Relaxed crystal structures

Ti2Rh5Al (Pbam), relaxed in r2SCAN:
{"group": "Pbam", "cell": {"a": 5.338, "b": 10.499, "c": 3.977}, "sites": [["Ti", "4g", 0.177, 0.1394, 0], ["Rh", "2b", 0, 0, 0.5], ["Rh", "4g", 0.1893, 0.39, 0], ["Rh", "4h", 0.0763, 0.7442, 0.5], ["Al", "2d", 0, 0.5, 0.5]]}

Ti5Ru6Al (Immm), relaxed in r2SCAN:
{"group": "Immm", "cell": {"a": 4.316, "b": 6.112, "c": 12.942}, "sites": [["Ti", "2a", 0, 0, 0], ["Ti", "4i", 0, 0, 0.3386], ["Ti", "4j", 0.5, 0, 0.1679], ["Ru", "4h", 0, 0.2531, 0.5], ["Ru", "8l", 0, 0.2488, 0.1677], ["Al", "2d", 0.5, 0, 0.5]]}

Ti4ZnAl11 (P4mm), relaxed in r2SCAN:
{"group": "P4mm", "cell": {"a": 3.883, "c": 16.435}, "sites": [["Ti", "1a", 0, 0, 0], ["Ti", "1a", 0, 0, 0.2374], ["Ti", "1b", 0.5, 0.5, 0.5016], ["Ti", "1b", 0.5, 0.5, 0.7373], ["Zn", "1a", 0, 0, 0.7416], ["Al", "1a", 0, 0, 0.4949], ["Al", "1b", 0.5, 0.5, 0.2438], ["Al", "1b", 0.5, 0.5, 0.9899], ["Al", "2c", 0.5, 0, 0.118], ["Al", "2c", 0.5, 0, 0.3695], ["Al", "2c", 0.5, 0, 0.6211], ["Al", "2c", 0.5, 0, 0.8654]]}

Ti2IrAl3 (P63/mmc), relaxed in r2SCAN:
{"group": "P6_3/mmc", "cell": {"a": 5.141, "c": 8.12}, "sites": [["Ti", "4f", "1/3", "2/3", 0.0646], ["Ir", "2a", 0, 0, 0], ["Al", "6h", 0.8314, 0.6628, 0.25]]}

Ti2IrAl3 (P63/mmc), no spin, relaxed in r2SCAN:
{"group": "P6_3/mmc", "cell": {"a": 5.112, "c": 8.142}, "sites": [["Ti", "4f", "1/3", "2/3", 0.0626], ["Ir", "2a", 0, 0, 0], ["Al", "6h", 0.8309, 0.6618, 0.25]]}

Ti4ZnAl11 (P4/mmm), relaxed in r2SCAN:
{"group": "P4/mmm", "cell": {"a": 3.955, "c": 15.724}, "sites": [["Ti", "1a", 0, 0, 0], ["Ti", "2g", 0, 0, 0.2476], ["Ti", "1b", 0, 0, 0.5], ["Zn", "1c", 0.5, 0.5, 0], ["Al", "2h", 0.5, 0.5, 0.2489], ["Al", "1d", 0.5, 0.5, 0.5], ["Al", "4i", 0, 0.5, 0.1216], ["Al", "4i", 0, 0.5, 0.3739]]}
